Relaxed surfaces of ZrTi3N4 (Cmmm)

Miller indices refer to the conventional cell with roughly a = 6.2 Å, b = 8.7 Å, c = 3.1 Å. A slab's termination, or an adsorbate's site, needn't be the most stable one. Unless it was free, the lattice is the bulk crystal's, which may come from another functional.

A (201) slab with OH added as an adsorbate (HN16OTi12Zr4), relaxed in RPBE with the first 16 atoms held:
34
Lattice="6.1821 0 0 0.0057 6.1821 0 0 0 21.6594" pbc="T T F"
N 6.156 6.15 6.21
Zr 1.553 1.551 6.325
N 3.131 3.128 6.257
N 6.154 3.126 6.296
N 3.132 6.151 6.296
Ti 4.625 1.572 6.478
Ti 1.576 4.624 6.478
Ti 4.632 4.628 6.45
N 4.604 4.599 8.414
Zr 0.004 0.004 8.515
Ti 3.086 0.009 8.548
N 1.586 1.585 8.463
N 4.6 1.586 8.476
Ti 0.012 3.086 8.548
Ti 3.09 3.087 8.511
N 1.59 4.598 8.476
Ti 1.586 1.584 10.644
Ti 4.579 1.589 10.623
Ti 1.593 4.578 10.623
N 3.048 0.036 10.683
N 0.039 3.048 10.683
N 3.056 3.053 10.731
Zr 4.611 4.607 10.65
N 0.033 0.033 10.761
Ti 0.01 0.01 12.684
Ti 3.06 0.033 12.668
Ti 0.036 3.061 12.668
N 4.671 1.525 12.814
N 1.529 4.669 12.814
N 1.521 1.52 12.856
N 4.684 4.679 12.909
Zr 3.111 3.108 13.257
O 3.08 3.077 15.233
H 2.725 2.725 16.056
